Relaxed surfaces of TiVGaN (P63mc)

Miller indices refer to the conventional cell with roughly a = 3.0 Å, c = 12.9 Å. A slab's termination, or an adsorbate's site, needn't be the most stable one. Unless it was free, the lattice is the bulk crystal's, which may come from another functional.

A (10-10) slab (8 Ga, 8 N, 8 Ti and 8 V atoms), relaxed in r2SCAN:
32
Lattice="2.9495 0 0 0 13.0144 0 0 0 25.8219" pbc="T T F"
Ga 0 9.698 7.541
Ti 1.475 11.876 8.353
V 1.475 7.638 8.459
N 0 0.064 9.035
N 0 6.425 8.97
Ti 1.475 5.347 9.864
V 1.475 0.993 10.005
Ga 1.475 9.689 10.021
Ga 0 3.134 10.662
V 0 7.562 10.781
Ti 0 11.839 10.795
N 1.475 6.425 11.588
N 1.475 12.986 11.694
Ti 0 5.301 12.471
Ga 0 9.654 12.508
V 0 1.062 12.553
Ga 1.475 3.147 13.314
V 1.475 7.569 13.268
Ti 1.475 11.809 13.351
N 0 6.479 14.127
N 0 12.932 14.233
V 1.475 1.055 15.041
Ti 1.475 5.332 15.027
Ga 1.475 9.642 15.16
Ga 0 3.182 15.801
V 0 7.501 15.816
Ti 0 11.855 15.958
N 1.475 6.572 16.786
N 1.475 12.933 16.851
V 0 1.131 17.362
Ti 0 5.37 17.469
Ga 1.475 3.192 18.279

A (10-11) slab (20 Ga, 20 N, 20 Ti and 20 V atoms), relaxed in r2SCAN with the first 30 atoms held:
80
Lattice="5.9125 0 0 1.4714 13.2631 0 0 0 28.0696" pbc="T T F"
Ga 1.495 1.48 11.939
Ga 4.451 1.48 11.939
N 1.498 11.318 12.139
N 4.455 11.318 12.139
Ga 2.987 8.028 12.367
Ga 5.943 8.028 12.367
Ti 1.509 5.737 12.784
Ti 4.465 5.737 12.784
Ti 2.972 12.287 13.195
Ti 5.929 12.287 13.195
N 2.983 4.44 13.394
N 5.939 4.44 13.394
V 1.496 9.913 13.597
V 4.453 9.913 13.597
V 1.514 3.198 14.022
V 4.47 3.198 14.022
Ga 2.979 0.988 14.447
Ga 5.936 0.988 14.447
N 2.983 10.825 14.648
N 5.94 10.825 14.648
Ga 1.516 7.535 14.875
Ga 4.472 7.535 14.875
Ti 2.994 5.244 15.292
Ti 5.95 5.244 15.292
Ti 1.501 11.795 15.703
Ti 4.457 11.795 15.703
N 1.512 3.947 15.902
N 4.468 3.947 15.902
V 2.981 9.421 16.105
V 5.938 9.421 16.105
Ga 3.001 8.891 7.474
Ga 5.957 8.891 7.474
Ti 1.503 6.622 7.879
Ti 4.459 6.622 7.879
N 2.979 5.316 8.319
N 5.936 5.316 8.319
V 1.551 10.722 8.775
V 4.507 10.722 8.775
V 1.506 4.212 9.09
V 4.463 4.212 9.09
Ga 2.958 1.971 9.474
Ga 5.914 1.971 9.474
N 3.008 11.775 9.566
N 5.965 11.775 9.566
Ga 1.501 8.454 9.925
Ga 4.457 8.454 9.925
Ti 2.983 6.205 10.283
Ti 5.94 6.205 10.283
Ti 1.506 12.725 10.56
Ti 4.462 12.725 10.56
N 1.5 4.911 10.917
N 4.457 4.911 10.917
V 2.953 10.373 11.139
V 5.909 10.373 11.139
V 2.988 3.687 11.563
V 5.944 3.687 11.563
V 3.022 2.708 16.505
V 5.978 2.708 16.505
Ga 1.522 0.469 16.928
Ga 4.479 0.469 16.928
N 1.511 10.348 17.149
N 4.467 10.348 17.149
Ga 2.976 7.019 17.501
Ga 5.932 7.019 17.501
Ti 1.509 4.685 17.818
Ti 4.465 4.685 17.818
Ti 2.977 11.33 18.233
Ti 5.933 11.33 18.233
N 2.961 3.478 18.485
N 5.917 3.478 18.485
V 1.491 9.003 18.574
V 4.447 9.003 18.574
V 1.46 2.184 18.831
V 4.416 2.184 18.831
Ga 2.955 0.059 19.518
Ga 5.911 0.059 19.518
N 2.98 9.763 19.709
N 5.937 9.763 19.709
Ti 1.515 10.74 20.595
Ti 4.471 10.74 20.595

A (10-12) slab (12 Ga, 12 N, 12 Ti and 12 V atoms, net moment 2.9 μB), relaxed in r2SCAN with the first 18 atoms held:
48
Lattice="2.9495 0 0 0 13.9869 0 0 0 29.0341" pbc="T T F"
Ti 1.475 9.026 12.148
V 0 11.435 12.118
Ga 0 0.009 12.927
Ti 1.475 2.34 12.929
N 0 3.731 13.308
N 1.475 10.724 13.308
V 1.475 5.062 13.693
Ga 0 7.323 13.739
Ti 0 9.965 14.532
V 1.475 12.373 14.502
Ga 1.475 0.948 15.311
Ti 0 3.279 15.313
N 1.475 4.669 15.692
N 0 11.663 15.691
V 0 6 16.077
Ga 1.475 8.261 16.123
Ti 1.475 10.904 16.916
V 0 13.312 16.886
V 0 9.842 7.58
Ga 0 12.345 8.167
Ti 1.475 0.631 8.267
N 0 1.995 8.472
N 1.475 8.901 8.464
V 1.475 3.201 9.043
Ga 0 5.459 8.995
Ti 0 8.127 9.63
V 1.475 10.579 9.763
Ti 0 1.43 10.558
Ga 1.475 13.087 10.555
N 0 9.766 10.911
N 1.475 2.828 10.961
Ga 1.475 6.397 11.288
V 0 4.147 11.37
Ti 1.475 4.229 17.683
Ga 0 1.889 17.8
N 0 5.588 18.086
N 1.475 12.592 18.077
V 1.475 6.927 18.444
Ga 0 9.219 18.472
V 1.475 0.191 19.31
Ti 0 11.825 19.32
Ga 1.475 2.827 20.082
Ti 0 5.195 20.093
N 0 13.589 20.51
N 1.475 6.516 20.551
V 0 7.827 20.615
Ga 1.475 10.046 20.931
Ti 1.475 12.787 21.581

A (10-13) slab (20 Ga, 20 N, 20 Ti and 20 V atoms), relaxed in r2SCAN with the first 32 atoms held:
80
Lattice="5.9125 0 0 -1.4984 15.1058 0 0 0 24.8335" pbc="T T F"
Ga 1.481 0.725 10.501
Ga 4.437 0.725 10.501
Ti 0.011 5.757 10.509
Ti 2.967 5.757 10.509
V 1.469 10.724 10.46
V 4.426 10.724 10.46
N 1.485 4.331 10.654
N 4.441 4.331 10.654
V 0.016 2.951 10.834
V 2.972 2.951 10.834
Ga 1.489 8.056 10.877
Ga 4.445 8.056 10.877
Ti -0.011 13.097 10.87
Ti 2.945 13.097 10.87
N 0 11.235 11.755
N 2.956 11.235 11.755
Ti 1.496 4.459 12.711
Ti 4.452 4.459 12.711
V -0.002 9.426 12.663
V 2.954 9.426 12.663
Ga 1.467 14.533 12.703
Ga 4.424 14.533 12.703
N 0.014 3.033 12.856
N 2.97 3.033 12.856
V 1.5 1.653 13.036
V 4.457 1.653 13.036
Ga 0.017 6.759 13.079
Ga 2.974 6.759 13.079
Ti 1.474 11.799 13.072
Ti 4.43 11.799 13.072
N 1.485 9.937 13.957
N 4.441 9.937 13.957
N -0.002 13.588 7.448
N 2.954 13.587 7.448
Ga -0.015 1.999 8.32
Ga 2.941 1.999 8.32
N -0.001 5.589 8.35
N 2.955 5.589 8.35
Ti 1.471 6.958 8.374
Ti 4.427 6.958 8.374
V 0.014 12.008 8.396
V 2.97 12.008 8.396
Ti 1.48 14.343 8.384
Ti 4.436 14.342 8.384
Ga -0.007 9.275 8.636
Ga 2.949 9.275 8.636
V 1.488 4.276 8.694
V 4.444 4.276 8.694
N 1.485 12.566 9.554
N 4.441 12.566 9.554
Ti 0.022 3.157 14.907
Ti 2.978 3.157 14.907
V 1.458 8.143 14.881
V 4.414 8.143 14.881
Ga 0.012 13.217 14.876
Ga 2.968 13.217 14.876
N 1.51 1.741 15.067
N 4.466 1.741 15.067
V 0.072 0.367 15.219
V 3.029 0.367 15.219
Ga 1.44 5.445 15.264
Ga 4.396 5.445 15.264
Ti -0.006 10.506 15.288
Ti 2.95 10.506 15.288
N -0.019 8.665 16.185
N 2.937 8.665 16.185
V -0.088 6.831 17.02
V 2.868 6.831 17.021
Ti 1.55 1.789 17.111
Ti 4.506 1.789 17.111
Ga 1.478 11.952 17.164
Ga 4.434 11.952 17.164
N 0.048 0.438 17.347
N 3.004 0.438 17.347
V -0.002 14.199 17.251
V 2.954 14.199 17.251
Ga 0.285 4.218 17.493
Ga 3.24 4.217 17.493
Ti 1.451 9.13 17.483
Ti 4.407 9.13 17.483
